Relaxed structures from a DFT study of one Hf atom on free-standing monolayer 1H-MoS2 with Nb in place of one Mo

They can include metastable forms and reference structures, such as a clean host or a free molecule. Learned potentials proposed many of the starting structures, and made any amorphous part.

A slab (HfMo26NbS54, net moment 1 μB), relaxed in r2SCAN+rVV10:
82
Lattice="14.2758 8.2421 0 -14.2758 8.2421 0 0 0 17" pbc="T T F"
S 12.415 7.195 5.492
Hf 12.713 8.057 7.504
S -0.027 1.783 8.216
S -4.755 4.567 8.196
S -1.583 4.553 8.217
S 1.593 4.57 8.198
S 4.776 4.582 8.19
S -9.538 7.323 8.199
S -6.341 7.33 8.182
S -3.164 7.325 8.189
S 0.005 7.323 8.194
S 3.181 7.332 8.189
S 6.376 7.327 8.204
S 11.146 10.01 8.228
S -11.101 10.06 8.205
S -7.92 10.078 8.187
S -4.737 10.097 8.195
S -1.579 10.092 8.208
S 1.58 10.093 8.206
S 4.758 10.077 8.198
S 7.934 10.058 8.21
S -6.305 12.836 8.22
S 3.143 12.829 8.231
S 6.335 12.821 8.193
S 9.613 7.32 8.271
S -3.11 12.902 8.26
S -0.028 12.893 8.258
S 1.491 15.53 8.25
Mo -6.344 5.496 9.739
Mo 3.181 5.497 9.742
Mo -7.929 8.241 9.739
Mo -4.752 8.248 9.74
Mo -1.581 8.242 9.75
Mo 1.591 8.245 9.748
Mo 4.769 8.241 9.748
Mo -9.509 10.989 9.744
Mo -1.593 2.74 9.806
Mo 1.602 2.745 9.766
Mo -9.52 5.495 9.76
Mo -3.171 5.493 9.751
Mo 0.007 5.489 9.753
Mo 6.357 5.494 9.757
Mo -11.109 8.239 9.773
Mo 7.946 8.238 9.784
Mo -6.335 10.989 9.752
Mo -3.159 11.004 9.772
Mo -0.002 11 9.778
Mo 3.176 10.985 9.765
Mo 6.347 10.99 9.753
Mo 9.514 10.982 9.764
Mo -4.732 13.741 9.811
Mo 1.569 13.724 9.827
Mo 11.085 8.245 9.934
Mo -1.555 13.781 9.867
Nb -0.01 16.421 9.97
S 3.186 1.838 11.309
S -7.923 4.583 11.306
S -4.768 4.584 11.304
S -1.585 4.599 11.32
S 1.605 4.584 11.307
S 4.763 4.578 11.302
S -9.5 7.332 11.309
S -6.34 7.33 11.292
S -3.173 7.329 11.301
S 0.007 7.326 11.304
S 3.179 7.326 11.3
S 6.34 7.323 11.316
S -7.925 10.069 11.299
S -4.753 10.069 11.308
S -1.585 10.064 11.318
S 1.591 10.063 11.318
S 4.768 10.066 11.312
S 7.929 10.083 11.319
S -6.349 12.805 11.324
S 3.197 12.8 11.338
S -3.192 1.883 11.388
S 0.019 1.897 11.408
S -12.611 7.306 11.443
S 9.467 7.302 11.409
S -3.162 12.806 11.372
S -0.008 12.795 11.386
S 12.632 7.295 11.508

A slab (HfMo26NbS54, net moment 1 μB), relaxed in r2SCAN+rVV10:
82
Lattice="14.2758 8.2421 0 -14.2758 8.2421 0 0 0 17" pbc="T T F"
Hf -1.571 14.113 6.353
S 12.629 8.116 6.734
S -12.599 7.287 7.316
S 9.458 7.32 7.341
S 3.198 1.859 7.437
S -3.245 2.011 7.393
S 0.056 2.033 7.367
S -9.469 7.32 7.449
S 6.31 7.324 7.447
S 7.907 10.106 7.442
S -3.256 12.706 7.389
S 0.102 12.703 7.403
S -6.389 12.79 7.442
S 3.233 12.781 7.448
S -7.909 4.583 7.48
S -4.768 4.633 7.492
S 1.603 4.638 7.483
S 4.746 4.585 7.473
S -1.588 4.664 7.47
S -6.333 7.325 7.503
S -3.173 7.334 7.525
S 0.007 7.335 7.524
S 3.171 7.331 7.5
S -4.758 10.03 7.512
S -1.585 10.022 7.511
S 1.594 10.029 7.515
S -7.919 10.066 7.476
S 4.758 10.067 7.48
Nb -0.01 0.033 8.768
Mo 11.092 8.3 8.785
Mo 9.496 5.496 8.944
Mo -4.786 2.78 9.012
Mo -1.595 2.804 8.961
Mo 1.618 2.787 9
Mo -9.502 5.493 9.017
Mo 6.341 5.496 9.01
Mo -11.087 8.245 8.955
Mo -7.926 8.242 9.04
Mo 4.766 8.243 9.041
Mo 7.928 8.247 8.958
Mo -9.509 10.99 9.02
Mo -6.346 10.986 9.035
Mo 3.185 10.98 9.041
Mo 6.343 10.99 9.029
Mo -1.584 13.563 8.987
Mo 1.624 13.723 8.951
Mo -6.348 5.502 9.06
Mo -3.173 5.508 9.066
Mo 0.007 5.506 9.061
Mo 3.185 5.507 9.053
Mo -4.767 8.228 9.082
Mo -1.583 8.228 9.088
Mo 1.603 8.227 9.081
Mo -3.167 10.932 9.077
Mo -0.003 10.932 9.074
S -1.615 15.54 10.303
S 9.584 7.356 10.436
S -0.006 1.8 10.475
S 11.115 10.023 10.466
S -11.106 10.05 10.548
S 1.544 15.581 10.453
S -4.763 4.567 10.612
S -1.584 4.556 10.597
S 1.601 4.569 10.604
S 4.778 4.573 10.588
S 7.948 4.607 10.551
S -9.546 7.334 10.563
S -6.368 7.323 10.626
S -3.177 7.315 10.643
S 0.013 7.312 10.641
S 3.204 7.322 10.624
S 6.385 7.33 10.561
S 7.936 10.047 10.56
S -7.936 10.08 10.592
S -4.78 10.069 10.626
S -1.583 10.057 10.647
S 1.611 10.067 10.626
S 4.771 10.075 10.599
S -3.224 12.822 10.558
S 0.053 12.818 10.555
S 3.169 12.841 10.56
S 6.334 12.815 10.597

A slab (HfMo26NbS54, net moment 1 μB), relaxed in r2SCAN+rVV10:
82
Lattice="14.2758 8.2421 0 -14.2758 8.2421 0 0 0 17" pbc="T T F"
S 0.617 12.587 6.385
S 1.834 9.917 6.72
S -3.186 7.391 6.836
S -0.005 7.365 6.815
S -1.639 10.347 6.814
S 3.389 12.8 6.808
S -0.045 1.845 6.94
S 3.16 1.853 6.894
S -7.866 4.578 6.891
S -4.749 4.591 6.898
S -1.61 4.586 6.874
S 1.577 4.606 6.857
S 4.747 4.582 6.926
S -6.358 7.346 6.884
S 3.249 7.289 6.873
S -12.708 7.395 6.857
S -9.496 7.353 6.876
S 4.885 10.042 6.882
S -7.96 10.104 6.925
S -4.861 10.103 6.918
S 7.834 4.626 7.036
S 6.378 7.336 6.991
S 11.089 10.028 7.02
S 7.965 10.065 6.982
S -3.603 12.812 6.952
S 9.48 7.359 7.128
S -1.668 15.317 7.351
Mo -1.369 12.856 7.476
Mo 0.294 10.866 8.206
Mo 1.719 13.711 8.246
Mo -1.585 8.338 8.349
Mo 1.577 2.808 8.44
Mo -9.45 5.509 8.429
Mo -6.327 5.524 8.45
Mo -0.016 5.545 8.393
Mo 3.15 5.5 8.446
Mo -3.166 5.563 8.417
Mo -11.094 8.246 8.432
Mo 1.641 8.218 8.377
Mo -4.778 8.26 8.434
Mo 3.273 10.952 8.373
Mo -4.761 2.812 8.519
Mo -1.612 2.808 8.5
Mo 4.72 2.751 8.478
Mo 4.771 8.25 8.483
Mo -7.941 8.256 8.454
Mo -6.426 10.989 8.534
Mo -3.359 11.022 8.507
Mo 6.38 11.017 8.486
Nb 0.026 0.059 8.608
Mo 6.247 5.509 8.553
Mo 7.891 8.288 8.611
Mo 9.299 5.542 8.709
Mo 11.002 8.315 8.722
S -0.02 12.769 9.536
Hf -2.119 14.086 9.654
S -1.482 10.181 9.84
S -3.118 7.414 9.946
S -0.026 7.4 9.913
S 1.678 10.041 9.932
S 3.192 12.809 9.908
S 3.128 1.827 10.001
S -7.907 4.623 10.022
S 1.54 4.643 9.985
S -4.732 4.685 10.019
S -1.588 4.686 9.989
S -9.516 7.331 9.998
S -6.346 7.342 10.002
S 3.148 7.325 9.999
S 4.774 10.101 10.017
S 1.662 15.479 9.997
S -3.212 2.005 10.132
S 0.04 2.013 10.066
S 4.649 4.564 10.059
S 6.26 7.354 10.116
S -8.006 10.047 10.054
S -4.844 9.991 10.067
S 7.919 10.173 10.102
S 7.703 4.549 10.163
S 9.396 7.405 10.262
S -3.691 12.563 10.485
S 12.763 7.879 10.615

A slab (HfMo26NbS54, net moment 1 μB), relaxed in r2SCAN+rVV10:
82
Lattice="14.2758 8.2421 0 -14.2758 8.2421 0 0 0 17" pbc="T T F"
S 9.466 6.638 6.052
Mo 9.546 8.377 7.247
S -3.156 1.888 7.64
S 7.945 10.147 7.591
S 0.032 1.865 7.696
S -7.917 4.594 7.674
S -4.739 4.611 7.665
S -1.549 4.634 7.667
S 1.621 4.599 7.671
S 4.775 4.581 7.664
S -12.607 7.296 7.675
S -9.476 7.327 7.674
S -6.317 7.333 7.666
S -3.143 7.346 7.671
S 3.196 7.341 7.668
S 6.363 7.332 7.688
S 0.03 7.357 7.67
S -11.077 10.075 7.678
S -7.914 10.07 7.662
S -4.735 10.072 7.665
S -1.558 10.088 7.683
S 1.612 10.087 7.68
S 4.764 10.077 7.676
S -6.345 12.806 7.661
S -3.129 12.815 7.696
S 0.031 12.818 7.708
S 3.203 12.817 7.684
S -1.57 15.527 7.73
Mo -4.763 2.808 9.238
Mo -1.539 2.84 9.243
Mo 1.627 2.774 9.237
Mo -9.486 5.498 9.236
Mo -6.321 5.507 9.227
Mo -3.149 5.518 9.227
Mo 0.037 5.531 9.226
Mo 3.199 5.513 9.226
Mo 6.364 5.493 9.217
Mo 9.525 5.513 9.187
Mo -11.038 8.248 9.24
Mo -7.895 8.244 9.226
Mo -4.736 8.249 9.226
Mo 4.77 8.248 9.237
Mo -1.56 8.258 9.232
Mo 1.616 8.256 9.231
Mo -9.492 10.994 9.223
Mo -6.329 10.98 9.216
Mo -3.163 10.983 9.236
Mo 0.035 10.985 9.248
Mo 3.203 10.99 9.241
Mo 6.35 10.997 9.227
Nb -14.182 8.205 9.279
Mo 7.906 8.275 9.274
Mo -1.561 13.687 9.281
Mo 1.638 13.715 9.257
Hf 11.114 8.205 9.475
S 0.03 1.897 10.808
S -7.908 4.578 10.789
S -4.742 4.62 10.794
S -1.543 4.645 10.795
S 1.622 4.608 10.787
S 4.785 4.582 10.778
S -12.564 7.296 10.838
S -9.461 7.33 10.794
S -6.317 7.335 10.786
S -3.149 7.345 10.786
S 3.189 7.334 10.791
S 6.318 7.3 10.806
S 0.03 7.351 10.789
S -11.066 10.086 10.789
S -7.906 10.079 10.781
S -4.75 10.073 10.786
S -1.57 10.079 10.796
S 1.62 10.072 10.801
S 4.787 10.079 10.796
S 7.938 10.111 10.791
S -6.306 12.82 10.751
S -3.209 12.818 10.782
S 0.049 12.79 10.819
S 3.223 12.809 10.807
S -3.142 1.987 10.866
S 9.382 7.254 10.884
S -1.454 15.483 10.948

A slab (HfMo26NbS54, net moment 1 μB), relaxed in r2SCAN+rVV10:
82
Lattice="14.2758 8.2421 0 -14.2758 8.2421 0 0 0 17" pbc="T T F"
S 13.119 7.587 5.63
Hf 11.947 6.91 7.385
S -7.934 4.594 8.132
S -4.745 4.571 8.135
S 1.584 4.585 8.141
S 4.756 4.592 8.138
S 7.936 4.594 8.147
S -9.524 7.341 8.141
S -6.345 7.33 8.129
S -3.168 7.328 8.13
S 0 7.335 8.132
S 3.164 7.344 8.129
S 6.336 7.343 8.134
S 9.537 7.346 8.14
S -7.932 10.084 8.138
S -4.76 10.077 8.134
S -1.577 10.084 8.136
S 1.575 10.108 8.135
S 4.751 10.095 8.13
S 7.933 10.095 8.136
S -3.157 12.847 8.14
S -0.017 1.828 8.161
S 3.166 1.84 8.153
S -1.58 4.573 8.152
S 11.163 10.024 8.169
S 3.159 12.849 8.152
S -0.024 12.917 8.169
S 1.563 15.574 8.161
Mo -4.748 2.744 9.7
Mo -1.588 2.751 9.728
Mo 1.589 2.765 9.712
Mo 4.761 2.761 9.697
Mo -9.514 5.51 9.697
Mo -6.339 5.498 9.685
Mo -3.168 5.503 9.693
Mo 0.004 5.509 9.697
Mo 3.17 5.514 9.691
Mo 6.344 5.512 9.692
Mo 9.517 5.508 9.716
Mo -7.926 8.249 9.691
Mo -4.757 8.246 9.684
Mo -11.097 8.255 9.712
Mo -1.585 8.253 9.687
Mo 1.581 8.264 9.685
Mo 4.752 8.261 9.684
Mo 7.919 8.266 9.692
Mo -6.341 10.999 9.692
Mo -3.169 10.986 9.691
Mo -0.009 11.02 9.7
Mo 3.171 11.008 9.693
Mo 6.343 11.004 9.687
Mo 1.577 13.752 9.728
Nb 14.237 8.233 9.759
Mo 11.109 8.269 9.811
Mo -1.571 13.747 9.811
S -7.924 4.589 11.246
S -4.759 4.587 11.245
S 4.757 4.598 11.248
S -6.339 7.329 11.242
S -3.171 7.336 11.245
S 0.002 7.346 11.246
S 3.167 7.349 11.242
S 6.334 7.35 11.245
S -7.926 10.082 11.248
S -4.755 10.072 11.245
S -1.591 10.081 11.246
S 1.582 10.089 11.245
S 4.757 10.089 11.245
S 7.924 10.085 11.247
S 3.179 1.848 11.258
S -3.178 1.874 11.308
S 0.015 1.863 11.314
S -1.582 4.605 11.259
S 1.592 4.604 11.258
S 7.923 4.587 11.252
S -12.666 7.343 11.314
S -9.504 7.338 11.258
S 9.477 7.329 11.288
S -3.201 12.804 11.288
S 0.023 12.814 11.308
S 3.186 12.83 11.26
S 12.654 7.318 11.37
